Relaxed structures: Cu(001) on Zr-ended SrZrO3(010) (orthorhombic perovskite structure)

The metal film is strained to fit the substrate, and the learned potential PET-MAD placed it. DFT then relaxed the substrate's upper half and the film's two nearest planes, with the rest of the film rigid.

The substrate's slab alone (48 O, 16 Sr and 16 Zr atoms), relaxed in r2SCAN+rVV10:
80
Lattice="5.7761 0 0 0 23.2973 0 0 0 24.9324" pbc="T T F"
O 3.299 2.742 5.5
O 5.365 5.655 5.5
O 3.299 8.567 5.5
O 5.365 11.479 5.5
O 3.299 14.391 5.5
O 5.365 17.303 5.5
O 3.299 20.215 5.5
O 5.365 23.128 5.5
Sr 2.988 0.253 5.641
Sr 5.677 3.165 5.641
Sr 2.988 6.077 5.641
Sr 5.677 8.989 5.641
Sr 2.988 11.901 5.641
Sr 5.677 14.813 5.641
Sr 2.988 17.726 5.641
Sr 5.677 20.638 5.641
O 1.195 1.72 7.201
O 1.693 4.632 7.201
O 1.195 7.544 7.201
O 1.693 10.456 7.201
O 1.195 13.368 7.201
O 1.693 16.28 7.201
O 1.195 19.192 7.201
O 1.693 22.105 7.201
Zr 0.006 0.031 7.485
Zr 2.882 2.943 7.485
Zr 0.006 5.855 7.485
Zr 2.882 8.767 7.485
Zr 0.006 11.68 7.485
Zr 2.882 14.592 7.485
Zr 0.006 17.504 7.485
Zr 2.882 20.416 7.485
O 4.122 1.245 7.846
O 4.542 4.157 7.846
O 4.122 7.069 7.846
O 4.542 9.982 7.846
O 4.122 12.894 7.846
O 4.542 15.806 7.846
O 4.122 18.718 7.846
O 4.542 21.63 7.846
O 0.417 0.056 9.583
O 2.47 2.969 9.582
O 0.417 5.88 9.583
O 2.47 8.793 9.582
O 0.417 11.704 9.583
O 2.47 14.617 9.582
O 0.417 17.529 9.583
O 2.471 20.442 9.582
Sr 5.708 2.789 9.712
Sr 2.953 5.703 9.711
Sr 5.708 8.614 9.712
Sr 2.953 11.527 9.711
Sr 5.708 14.438 9.712
Sr 2.953 17.351 9.711
Sr 5.708 20.262 9.712
Sr 2.953 23.175 9.711
O 4.255 1.385 11.313
O 4.405 4.296 11.315
O 4.255 7.209 11.313
O 4.405 10.12 11.315
O 4.255 13.034 11.313
O 4.405 15.944 11.315
O 4.255 18.858 11.313
O 4.405 21.768 11.315
Zr 2.824 2.888 11.532
Zr 0.068 5.801 11.533
Zr 2.824 8.713 11.532
Zr 0.068 11.625 11.533
Zr 2.824 14.537 11.532
Zr 0.068 17.45 11.533
Zr 2.824 20.361 11.532
Zr 0.068 23.274 11.533
O 1.32 1.576 11.841
O 1.569 4.485 11.84
O 1.32 7.4 11.841
O 1.569 10.309 11.84
O 1.32 13.224 11.841
O 1.569 16.133 11.84
O 1.32 19.049 11.841
O 1.569 21.958 11.84

The strained film alone (84 Cu atoms), relaxed in r2SCAN+rVV10:
84
Lattice="5.7761 0 0 0 23.2973 0 0 0 24.9324" pbc="T T F"
Cu 1.914 0.74 13.924
Cu 4.114 1.849 13.924
Cu 0.539 2.959 13.924
Cu 2.739 4.068 13.924
Cu 4.94 5.177 13.924
Cu 1.364 6.287 13.924
Cu 3.564 7.396 13.924
Cu 5.765 8.506 13.924
Cu 2.189 9.615 13.924
Cu 4.39 10.724 13.924
Cu 0.814 11.834 13.924
Cu 3.014 12.943 13.924
Cu 5.215 14.053 13.924
Cu 1.639 15.162 13.924
Cu 3.84 16.271 13.924
Cu 0.264 17.381 13.924
Cu 2.464 18.49 13.924
Cu 4.665 19.6 13.924
Cu 1.089 20.709 13.924
Cu 3.289 21.818 13.924
Cu 5.49 22.928 13.924
Cu 3.702 0.185 15.663
Cu 0.126 1.295 15.663
Cu 2.326 2.404 15.663
Cu 4.527 3.514 15.663
Cu 0.951 4.623 15.663
Cu 3.152 5.732 15.663
Cu 5.352 6.842 15.663
Cu 1.776 7.951 15.663
Cu 3.977 9.06 15.663
Cu 0.401 10.17 15.663
Cu 2.602 11.279 15.663
Cu 4.802 12.389 15.663
Cu 1.226 13.498 15.663
Cu 3.427 14.607 15.663
Cu 5.627 15.717 15.663
Cu 2.051 16.826 15.663
Cu 4.252 17.936 15.663
Cu 0.676 19.045 15.663
Cu 2.877 20.154 15.663
Cu 5.077 21.264 15.663
Cu 1.501 22.373 15.663
Cu 1.914 0.74 17.48
Cu 4.114 1.85 17.48
Cu 0.538 2.959 17.48
Cu 2.739 4.069 17.48
Cu 4.939 5.178 17.48
Cu 1.364 6.287 17.48
Cu 3.564 7.397 17.48
Cu 5.764 8.506 17.48
Cu 2.189 9.615 17.48
Cu 4.389 10.725 17.48
Cu 0.813 11.834 17.48
Cu 3.014 12.944 17.48
Cu 5.214 14.053 17.48
Cu 1.639 15.162 17.48
Cu 3.839 16.272 17.48
Cu 0.263 17.381 17.48
Cu 2.464 18.491 17.48
Cu 4.664 19.6 17.48
Cu 1.088 20.709 17.48
Cu 3.289 21.819 17.48
Cu 5.489 22.928 17.48
Cu 3.702 0.186 19.26
Cu 0.126 1.295 19.26
Cu 2.326 2.404 19.26
Cu 4.527 3.514 19.26
Cu 0.951 4.623 19.26
Cu 3.151 5.733 19.26
Cu 5.352 6.842 19.26
Cu 1.776 7.951 19.26
Cu 3.977 9.061 19.26
Cu 0.401 10.17 19.26
Cu 2.601 11.28 19.26
Cu 4.802 12.389 19.26
Cu 1.226 13.498 19.26
Cu 3.426 14.608 19.26
Cu 5.627 15.717 19.26
Cu 2.051 16.827 19.26
Cu 4.252 17.936 19.26
Cu 0.676 19.045 19.26
Cu 2.876 20.155 19.26
Cu 5.077 21.264 19.26
Cu 1.501 22.373 19.26
